Relaxed structures from a DFT study of these cases:
- the etch step (*Si)(*SiH)2Si(OH) + H2O2(g) → (*SiH)2Si(OH)2 + *Si(OH) (H2O2 breaking the Si-Si back bond) on Si(110), with one H on each top Si atom
- the etch step H2O2(g) → H2O (near the surface, with no covalent bond to it) + O (on the site's own Si and its neighbour Si), with the surface's Si-Si parted (the first reaction of H2O2 near the Si-Si back bond of (*Si)(*SiH)2Si(OH)) on Si(110), with one H on each top Si atom

They can include metastable forms, forms that only their symmetry keeps from distorting, and reference structures, such as a clean host or a free molecule. Many lattices were held, and may come from another functional. Learned potentials proposed many of the starting structures, and made any amorphous part.

A slab (26 H, 3 O and 60 Si atoms), relaxed in r2SCAN+rVV10 with the first 24 atoms held:
89
Lattice="11.531 0 0 0 10.8715 0 0 0 27.5" pbc="T T F"
H 0 0.874 6
H 3.844 0.874 6
H 7.687 0.874 6
H 1.922 3.203 6
H 5.766 3.203 6
H 9.609 3.203 6
H 0 6.309 6
H 3.844 6.309 6
H 7.687 6.309 6
H 1.922 8.639 6
H 5.766 8.639 6
H 9.609 8.639 6
Si 0 0 7.214
Si 3.844 0 7.214
Si 7.687 0 7.214
Si 1.922 4.077 7.214
Si 5.766 4.077 7.214
Si 9.609 4.077 7.214
Si 0 5.436 7.214
Si 3.844 5.436 7.214
Si 7.687 5.436 7.214
Si 1.922 9.513 7.214
Si 5.766 9.513 7.214
Si 9.609 9.513 7.214
Si 0.001 1.36 9.126
Si 3.844 1.359 9.127
Si 7.687 1.359 9.127
Si 1.923 2.717 9.126
Si 5.765 2.716 9.125
Si 9.609 2.716 9.126
Si -0.001 6.796 9.126
Si 3.843 6.798 9.123
Si 7.688 6.797 9.123
Si 1.921 8.153 9.126
Si 5.766 8.154 9.126
Si 9.609 8.155 9.126
Si 0.001 0.002 11.044
Si 3.843 0.002 11.048
Si 7.687 0.003 11.047
Si 1.921 4.076 11.043
Si 5.764 4.078 11.041
Si 9.608 4.076 11.044
Si -0.001 5.432 11.041
Si 3.843 5.435 11.036
Si 7.686 5.434 11.036
Si 1.922 9.515 11.041
Si 5.765 9.517 11.042
Si 9.609 9.517 11.041
Si 3.844 6.801 12.947
Si 7.685 6.804 12.944
Si 0 1.359 12.964
Si 3.845 1.359 12.97
Si 7.684 1.359 12.968
Si 1.923 2.716 12.962
Si 5.765 2.722 12.963
Si 9.608 2.715 12.961
Si 11.53 6.793 12.955
Si 1.918 8.152 12.955
Si 5.764 8.161 12.962
Si 9.611 8.154 12.954
Si 3.844 5.427 14.847
Si 7.686 5.424 14.84
Si 1.921 4.088 14.868
Si 5.764 4.069 14.888
Si 9.611 4.088 14.867
Si 0 5.43 14.867
Si 1.922 9.515 14.864
Si 5.765 9.525 14.874
Si 9.606 9.517 14.862
Si -0.001 10.855 14.868
Si 3.839 10.862 14.881
Si 7.69 10.863 14.879
H 7.727 6.333 16.037
H 0 0.851 16.085
H 3.821 0.851 16.1
H 7.709 0.851 16.097
H 1.926 3.225 16.088
H 9.601 3.227 16.089
H -0.001 6.299 16.083
H 3.809 6.322 16.052
H 1.916 8.641 16.077
H 5.767 8.64 16.083
H 9.607 8.642 16.075
O 5.768 3.02 16.17
H 5.758 3.476 17.025
H 7.439 6.026 17.819
H 5.136 6.072 17.78
O 5.702 5.297 17.919
O 6.851 5.878 18.581

A slab (26 H, 3 O and 60 Si atoms), relaxed in r2SCAN+rVV10 with the first 24 atoms held:
89
Lattice="11.531 0 0 0 10.8715 0 0 0 27.5" pbc="T T F"
H 0 0.874 6
H 3.844 0.874 6
H 7.687 0.874 6
H 1.922 3.203 6
H 5.766 3.203 6
H 9.609 3.203 6
H 0 6.309 6
H 3.844 6.309 6
H 7.687 6.309 6
H 1.922 8.639 6
H 5.766 8.639 6
H 9.609 8.639 6
Si 0 0 7.214
Si 3.844 0 7.214
Si 7.687 0 7.214
Si 1.922 4.077 7.214
Si 5.766 4.077 7.214
Si 9.609 4.077 7.214
Si 0 5.436 7.214
Si 3.844 5.436 7.214
Si 7.687 5.436 7.214
Si 1.922 9.513 7.214
Si 5.766 9.513 7.214
Si 9.609 9.513 7.214
Si 0.001 1.363 9.12
Si 3.848 1.359 9.128
Si 7.683 1.359 9.131
Si 1.926 2.714 9.121
Si 5.765 2.721 9.133
Si 9.606 2.715 9.124
Si 3.845 6.794 9.131
Si 7.684 6.796 9.123
Si 11.53 6.798 9.123
Si 1.924 8.152 9.125
Si 5.765 8.155 9.128
Si 9.605 8.154 9.122
Si 3.848 0.004 11.05
Si 1.923 4.074 11.035
Si 9.606 4.076 11.037
Si 0.002 5.428 11.03
Si 7.686 5.434 11.037
Si 1.924 9.521 11.035
Si 9.606 9.523 11.029
Si -0.001 10.87 11.028
Si 7.681 0.007 11.057
Si 5.766 4.078 11.06
Si 3.843 5.433 11.051
Si 5.765 9.511 11.05
Si 11.52 1.35 12.943
Si 1.912 2.701 12.94
Si 9.604 2.708 12.947
Si 0.005 6.798 12.932
Si 7.696 6.804 12.941
Si 9.62 8.15 12.926
Si 3.84 1.355 12.978
Si 7.676 1.356 12.99
Si 5.749 2.73 12.992
Si 3.84 6.805 12.962
Si 1.917 8.167 12.952
Si 5.768 8.158 12.977
Si 1.844 4.062 14.835
Si 9.65 4.077 14.842
Si 11.513 5.438 14.835
Si 7.793 5.453 14.844
Si 9.622 9.489 14.837
Si 1.913 9.535 14.865
Si 5.77 9.522 14.888
Si 7.714 10.832 14.889
Si 3.844 10.862 14.889
Si 11.519 10.862 14.85
Si 6.051 3.931 15.008
Si 3.527 5.64 14.98
O 4.842 4.877 15.618
H 3.143 6.658 15.996
H 9.642 8.612 16.049
H 7.804 0.758 16.138
H 3.829 0.865 16.099
H 11.503 0.861 16.065
O 6.315 2.752 16.111
H 1.864 3.233 16.078
H 9.634 3.23 16.073
H 0.001 6.289 16.064
H 7.803 6.315 16.069
H 5.754 8.628 16.089
H 1.874 8.681 16.088
H 6.303 3.082 17.032
H 5.3 4.867 17.602
O 5.796 4.385 18.282
H 6.378 5.035 18.688

A slab (26 H, 3 O and 60 Si atoms), relaxed in r2SCAN+rVV10 with the first 24 atoms held:
89
Lattice="11.531 0 0 0 10.8715 0 0 0 27.5" pbc="T T F"
H 0 0.874 6
H 3.844 0.874 6
H 7.687 0.874 6
H 1.922 3.203 6
H 5.766 3.203 6
H 9.609 3.203 6
H 0 6.309 6
H 3.844 6.309 6
H 7.687 6.309 6
H 1.922 8.639 6
H 5.766 8.639 6
H 9.609 8.639 6
Si 0 0 7.214
Si 3.844 0 7.214
Si 7.687 0 7.214
Si 1.922 4.077 7.214
Si 5.766 4.077 7.214
Si 9.609 4.077 7.214
Si 0 5.436 7.214
Si 3.844 5.436 7.214
Si 7.687 5.436 7.214
Si 1.922 9.513 7.214
Si 5.766 9.513 7.214
Si 9.609 9.513 7.214
Si 0 1.36 9.125
Si 3.844 1.36 9.125
Si 7.686 1.359 9.127
Si 1.922 2.717 9.125
Si 5.766 2.718 9.127
Si 9.609 2.716 9.126
Si 0 6.796 9.125
Si 3.844 6.796 9.126
Si 7.688 6.796 9.124
Si 1.922 8.153 9.126
Si 5.766 8.153 9.125
Si 9.61 8.154 9.125
Si 0.001 0 11.043
Si 3.844 0 11.042
Si 7.686 0.002 11.047
Si 1.922 4.078 11.041
Si 5.766 4.078 11.047
Si 9.609 4.075 11.043
Si 3.844 5.434 11.042
Si 7.688 5.434 11.039
Si 11.53 5.434 11.04
Si 1.923 9.513 11.043
Si 5.765 9.513 11.043
Si 9.609 9.516 11.04
Si 7.688 6.799 12.95
Si 3.848 1.362 12.959
Si 7.686 1.359 12.968
Si 11.529 1.359 12.963
Si 1.921 2.714 12.956
Si 5.768 2.725 12.974
Si 9.607 2.719 12.963
Si 3.846 6.788 12.961
Si 11.529 6.797 12.953
Si 1.923 8.147 12.957
Si 5.765 8.152 12.96
Si 9.61 8.157 12.955
Si 1.913 4.105 14.849
Si 5.787 4.085 14.901
Si 9.605 4.087 14.872
Si 3.852 5.426 14.882
Si 7.694 5.443 14.863
Si 11.519 5.437 14.865
Si 1.919 9.511 14.866
Si 5.772 9.517 14.87
Si 9.609 9.516 14.869
Si 3.843 10.847 14.854
Si 0 10.857 14.868
Si 7.691 10.862 14.877
H 3.836 0.843 16.073
H 0.006 0.855 16.084
H 7.694 0.855 16.093
H 1.857 3.216 16.059
H 9.609 3.22 16.088
H 0 6.308 16.078
H 3.829 6.312 16.086
H 7.697 6.319 16.074
H 1.925 8.643 16.082
H 5.761 8.644 16.083
H 9.616 8.639 16.079
O 5.927 3.201 16.299
H 5.173 2.658 16.601
H 2.994 2.775 17.39
O 3.816 2.598 17.88
H 4.942 4.103 17.926
O 4.104 3.931 18.393

A slab (26 H, 3 O and 60 Si atoms), relaxed in r2SCAN+rVV10 with the first 24 atoms held:
89
Lattice="11.531 0 0 0 10.8715 0 0 0 27.5" pbc="T T F"
H 0 0.874 6
H 3.844 0.874 6
H 7.687 0.874 6
H 1.922 3.203 6
H 5.766 3.203 6
H 9.609 3.203 6
H 0 6.309 6
H 3.844 6.309 6
H 7.687 6.309 6
H 1.922 8.639 6
H 5.766 8.639 6
H 9.609 8.639 6
Si 0 0 7.214
Si 3.844 0 7.214
Si 7.687 0 7.214
Si 1.922 4.077 7.214
Si 5.766 4.077 7.214
Si 9.609 4.077 7.214
Si 0 5.436 7.214
Si 3.844 5.436 7.214
Si 7.687 5.436 7.214
Si 1.922 9.513 7.214
Si 5.766 9.513 7.214
Si 9.609 9.513 7.214
Si 0 1.357 9.127
Si 3.843 1.359 9.126
Si 7.688 1.358 9.128
Si 1.921 2.716 9.126
Si 5.766 2.714 9.121
Si 9.61 2.716 9.127
Si 0 6.796 9.127
Si 3.842 6.799 9.124
Si 7.689 6.799 9.121
Si 1.921 8.156 9.127
Si 5.766 8.154 9.126
Si 9.61 8.155 9.127
Si 3.845 -0.001 11.044
Si 7.688 0.002 11.049
Si 11.529 0 11.047
Si 1.921 4.077 11.043
Si 5.764 4.084 11.027
Si 9.611 4.076 11.044
Si 0.001 5.435 11.044
Si 3.841 5.437 11.038
Si 7.688 5.433 11.031
Si 1.921 9.514 11.047
Si 5.767 9.513 11.045
Si 9.608 9.51 11.048
Si -0.001 1.361 12.964
Si 3.85 1.372 12.955
Si 7.686 1.366 12.967
Si 1.921 2.721 12.963
Si 5.771 2.739 12.951
Si 9.609 2.723 12.967
Si 0 6.789 12.967
Si 3.844 6.79 12.958
Si 7.682 6.779 12.953
Si 5.766 8.146 12.959
Si 9.606 8.141 12.961
Si 1.922 8.151 12.962
Si 1.921 4.089 14.873
Si 5.757 4.089 14.882
Si 9.61 4.081 14.886
Si 3.838 5.44 14.88
Si 7.691 5.425 14.877
Si 11.528 5.425 14.88
Si 1.92 9.521 14.872
Si 5.776 9.518 14.866
Si 9.61 9.512 14.866
Si 3.849 10.855 14.85
Si 7.696 10.862 14.873
Si 11.528 10.86 14.87
H 7.729 6.373 16.032
H 7.7 0.846 16.095
H 3.85 0.856 16.074
H 11.524 0.856 16.087
H 1.928 3.21 16.082
H 9.609 3.203 16.094
H 0.002 6.302 16.089
H 3.817 6.329 16.08
H 9.61 8.646 16.085
H 1.935 8.656 16.089
H 5.762 8.65 16.085
O 5.83 3.07 16.211
H 5.124 2.418 16.304
H 6.441 6.282 17.506
H 6.649 3.886 17.627
O 5.967 5.593 17.997
O 7.032 4.614 18.156

A slab (26 H, 3 O and 60 Si atoms), relaxed in r2SCAN+rVV10 with the first 24 atoms held:
89
Lattice="11.531 0 0 0 10.8715 0 0 0 27.5" pbc="T T F"
H 0 0.874 6
H 3.844 0.874 6
H 7.687 0.874 6
H 1.922 3.203 6
H 5.766 3.203 6
H 9.609 3.203 6
H 0 6.309 6
H 3.844 6.309 6
H 7.687 6.309 6
H 1.922 8.639 6
H 5.766 8.639 6
H 9.609 8.639 6
Si 0 0 7.214
Si 3.844 0 7.214
Si 7.687 0 7.214
Si 1.922 4.077 7.214
Si 5.766 4.077 7.214
Si 9.609 4.077 7.214
Si 0 5.436 7.214
Si 3.844 5.436 7.214
Si 7.687 5.436 7.214
Si 1.922 9.513 7.214
Si 5.766 9.513 7.214
Si 9.609 9.513 7.214
Si 0 1.361 9.125
Si 3.843 1.359 9.127
Si 7.688 1.359 9.127
Si 1.922 2.717 9.126
Si 5.766 2.716 9.125
Si 9.609 2.717 9.126
Si 0.001 6.794 9.126
Si 3.844 6.797 9.123
Si 7.688 6.797 9.124
Si 1.921 8.154 9.126
Si 5.766 8.154 9.126
Si 9.61 8.153 9.126
Si 0 0.002 11.043
Si 3.842 0.001 11.046
Si 7.689 0.001 11.045
Si 1.922 4.075 11.045
Si 5.766 4.079 11.042
Si 9.61 4.075 11.044
Si 0.001 5.433 11.042
Si 3.844 5.434 11.036
Si 7.688 5.434 11.039
Si 1.92 9.515 11.041
Si 5.766 9.517 11.042
Si 9.61 9.515 11.041
Si 3.845 6.806 12.941
Si 7.684 6.805 12.947
Si 0 1.356 12.966
Si 3.844 1.353 12.97
Si 7.688 1.355 12.969
Si 1.924 2.713 12.964
Si 5.765 2.712 12.956
Si 9.609 2.715 12.963
Si 0 6.793 12.957
Si 1.918 8.154 12.955
Si 5.765 8.164 12.963
Si 9.612 8.154 12.956
Si 3.845 5.43 14.839
Si 7.679 5.418 14.84
Si 1.921 4.089 14.866
Si 5.758 4.058 14.876
Si 9.609 4.086 14.871
Si 11.529 5.428 14.868
Si 1.925 9.512 14.867
Si 5.767 9.524 14.879
Si 9.608 9.515 14.866
Si 0.002 10.853 14.87
Si 3.841 10.859 14.882
Si 7.692 10.862 14.882
H 3.826 6.32 16.047
H 0.001 0.853 16.085
H 3.821 0.854 16.096
H 7.71 0.857 16.095
H 1.933 3.231 16.091
H 9.602 3.219 16.088
H 0 6.3 16.082
H 7.687 6.304 16.056
H 1.925 8.634 16.078
H 5.767 8.636 16.083
H 9.614 8.637 16.077
O 5.766 3.04 16.181
H 5.587 3.488 17.027
H 6.382 6.014 17.432
H 4.214 5.272 17.963
O 5.066 4.884 18.218
O 5.896 6.071 18.275

A slab (26 H, 3 O and 60 Si atoms), relaxed in r2SCAN+rVV10 with the first 24 atoms held:
89
Lattice="11.531 0 0 0 10.8715 0 0 0 27.5" pbc="T T F"
H 0 0.874 6
H 3.844 0.874 6
H 7.687 0.874 6
H 1.922 3.203 6
H 5.766 3.203 6
H 9.609 3.203 6
H 0 6.309 6
H 3.844 6.309 6
H 7.687 6.309 6
H 1.922 8.639 6
H 5.766 8.639 6
H 9.609 8.639 6
Si 0 0 7.214
Si 3.844 0 7.214
Si 7.687 0 7.214
Si 1.922 4.077 7.214
Si 5.766 4.077 7.214
Si 9.609 4.077 7.214
Si 0 5.436 7.214
Si 3.844 5.436 7.214
Si 7.687 5.436 7.214
Si 1.922 9.513 7.214
Si 5.766 9.513 7.214
Si 9.609 9.513 7.214
Si 0.001 1.359 9.125
Si 3.845 1.359 9.127
Si 7.687 1.358 9.128
Si 1.923 2.716 9.123
Si 5.767 2.717 9.125
Si 9.609 2.716 9.126
Si 0 6.797 9.125
Si 3.844 6.797 9.126
Si 7.687 6.797 9.124
Si 1.922 8.154 9.127
Si 5.765 8.155 9.127
Si 9.609 8.155 9.125
Si 3.845 0.001 11.046
Si 7.685 0.003 11.05
Si 1.923 4.08 11.035
Si 5.768 4.079 11.041
Si 9.608 4.077 11.042
Si -0.001 5.434 11.039
Si 3.847 5.435 11.041
Si 7.687 5.437 11.039
Si 1.926 9.511 11.046
Si 5.765 9.512 11.047
Si 9.608 9.517 11.04
Si 0.002 10.87 11.042
Si 1.922 2.714 12.946
Si 3.853 1.369 12.961
Si 7.682 1.365 12.968
Si 11.528 1.362 12.957
Si 5.768 2.738 12.971
Si 9.606 2.72 12.962
Si 3.851 6.778 12.969
Si 7.688 6.798 12.954
Si 11.53 6.798 12.953
Si 1.929 8.142 12.959
Si 5.765 8.152 12.967
Si 9.61 8.155 12.952
Si 1.91 4.102 14.837
Si 5.787 4.068 14.92
Si 9.601 4.09 14.869
Si 3.855 5.417 14.896
Si 7.686 5.441 14.866
Si 11.517 5.434 14.861
Si 1.924 9.516 14.861
Si 5.773 9.526 14.873
Si 9.609 9.519 14.861
Si 0.002 10.857 14.859
Si 3.844 10.859 14.86
Si 7.694 10.868 14.878
H 1.826 3.187 16.031
H 3.824 0.849 16.085
H 0.006 0.853 16.078
H 7.709 0.855 16.097
H 9.609 3.221 16.085
H 0.006 6.302 16.078
H 3.813 6.319 16.085
H 7.705 6.318 16.077
H 9.62 8.646 16.075
H 1.925 8.653 16.082
H 5.763 8.656 16.088
O 5.923 3.084 16.233
H 5.159 2.978 16.832
H 2.964 2.761 17.221
O 3.7 2.856 17.858
O 3.557 4.259 18.211
H 3.293 4.177 19.139

A slab (26 H, 3 O and 60 Si atoms), relaxed in r2SCAN+rVV10 with the first 24 atoms held:
89
Lattice="11.531 0 0 0 10.8715 0 0 0 25" pbc="T T F"
H 0 0.874 6
H 3.844 0.874 6
H 7.687 0.874 6
H 1.922 3.203 6
H 5.766 3.203 6
H 9.609 3.203 6
H 0 6.309 6
H 3.844 6.309 6
H 7.687 6.309 6
H 1.922 8.639 6
H 5.766 8.639 6
H 9.609 8.639 6
Si 0 0 7.214
Si 3.844 0 7.214
Si 7.687 0 7.214
Si 1.922 4.077 7.214
Si 5.766 4.077 7.214
Si 9.609 4.077 7.214
Si 0 5.436 7.214
Si 3.844 5.436 7.214
Si 7.687 5.436 7.214
Si 1.922 9.513 7.214
Si 5.766 9.513 7.214
Si 9.609 9.513 7.214
Si 0 1.367 9.124
Si 3.839 1.363 9.119
Si 7.692 1.362 9.119
Si 1.921 2.725 9.13
Si 5.765 2.715 9.128
Si 9.61 2.725 9.13
Si 0 6.786 9.126
Si 3.842 6.793 9.135
Si 7.689 6.793 9.135
Si 1.913 8.147 9.124
Si 5.765 8.144 9.117
Si 9.618 8.147 9.124
Si 1.925 4.088 11.049
Si 5.765 4.082 11.045
Si 9.607 4.088 11.048
Si 1.898 9.505 11.039
Si 5.765 9.51 11.021
Si 9.634 9.506 11.038
Si 3.827 10.838 11.003
Si 7.704 10.837 11.002
Si 0 0.029 11.053
Si 0 5.443 11.056
Si 3.845 5.443 11.066
Si 7.687 5.442 11.064
Si 3.82 1.314 12.906
Si 7.712 1.314 12.904
Si 5.766 2.61 12.868
Si 5.766 8.166 12.942
Si 0 1.423 12.963
Si 1.954 2.745 12.972
Si 9.578 2.745 12.971
Si 0 6.789 12.989
Si 3.85 6.81 12.983
Si 7.683 6.811 12.98
Si 1.918 8.161 12.97
Si 9.614 8.163 12.969
O 5.771 3.492 14.285
Si 7.693 -0.001 14.848
Si 5.767 9.539 14.842
Si 0.002 0.05 14.853
Si 1.986 4.105 14.897
Si 9.544 4.108 14.895
Si 0.001 5.386 14.883
Si 1.901 9.556 14.867
Si 9.632 9.558 14.866
Si 3.839 10.869 14.85
H 5.786 2.975 15.11
Si 3.722 5.708 15.059
Si 7.808 5.71 15.056
H 3.095 6.765 15.917
H 8.438 6.768 15.913
H 3.868 0.91 16.036
H 7.663 0.911 16.034
H 0.001 0.903 16.081
H 1.974 3.216 16.097
H 9.553 3.218 16.096
H -0.001 6.265 16.093
H 1.858 8.727 16.107
H 5.769 8.663 16.061
H 9.673 8.73 16.107
Si 5.765 5.265 16.189
O 5.743 3.717 16.809
H 5.856 7.11 17.502
O 5.781 6.155 17.587
H 5.876 3.676 17.761

A slab (26 H, 3 O and 60 Si atoms), relaxed in r2SCAN+rVV10 with the first 24 atoms held:
89
Lattice="11.531 0 0 0 10.8715 0 0 0 25" pbc="T T F"
H 0 0.874 6
H 3.844 0.874 6
H 7.687 0.874 6
H 1.922 3.203 6
H 5.766 3.203 6
H 9.609 3.203 6
H 0 6.309 6
H 3.844 6.309 6
H 7.687 6.309 6
H 1.922 8.639 6
H 5.766 8.639 6
H 9.609 8.639 6
Si 0 0 7.214
Si 3.844 0 7.214
Si 7.687 0 7.214
Si 1.922 4.077 7.214
Si 5.766 4.077 7.214
Si 9.609 4.077 7.214
Si 0 5.436 7.214
Si 3.844 5.436 7.214
Si 7.687 5.436 7.214
Si 1.922 9.513 7.214
Si 5.766 9.513 7.214
Si 9.609 9.513 7.214
Si 0.001 1.367 9.124
Si 3.839 1.362 9.119
Si 7.692 1.362 9.119
Si 1.921 2.725 9.13
Si 5.765 2.714 9.126
Si 9.61 2.725 9.13
Si 0 6.786 9.126
Si 3.842 6.794 9.136
Si 7.689 6.794 9.135
Si 1.913 8.148 9.125
Si 5.765 8.145 9.118
Si 9.618 8.148 9.124
Si 1.926 4.088 11.049
Si 5.765 4.082 11.041
Si 9.607 4.089 11.048
Si 1.899 9.504 11.04
Si 5.765 9.51 11.023
Si 9.634 9.507 11.039
Si 3.827 10.838 11.004
Si 7.704 10.838 11.003
Si 0.002 0.029 11.053
Si 0.001 5.444 11.056
Si 3.845 5.443 11.067
Si 7.686 5.442 11.064
Si 3.821 1.314 12.907
Si 7.711 1.316 12.905
Si 5.765 2.611 12.865
Si 5.766 8.167 12.944
Si 0.002 1.424 12.962
Si 1.955 2.746 12.973
Si 9.579 2.745 12.97
Si 0.001 6.789 12.989
Si 3.852 6.808 12.987
Si 7.683 6.813 12.978
Si 1.919 8.161 12.972
Si 9.615 8.163 12.968
O 5.762 3.507 14.272
Si 7.694 -0.001 14.847
Si 5.767 9.539 14.846
Si 3.84 0 14.851
Si 0.002 0.051 14.852
Si 1.988 4.106 14.899
Si 9.546 4.107 14.893
Si 0.001 5.386 14.884
Si 1.902 9.557 14.868
Si 9.633 9.558 14.865
H 5.795 3.005 15.106
Si 3.724 5.71 15.067
Si 7.809 5.711 15.053
H 3.087 6.766 15.919
H 8.443 6.768 15.909
H 3.868 0.912 16.037
H 7.666 0.911 16.035
H 0 0.904 16.08
H 1.973 3.215 16.098
H 9.552 3.22 16.097
H 11.524 6.264 16.095
H 1.858 8.73 16.108
H 5.768 8.665 16.065
H 9.674 8.731 16.106
Si 5.769 5.271 16.196
O 5.724 3.721 16.81
H 5.995 7.103 17.503
O 5.81 6.164 17.592
H 6.042 3.646 17.715
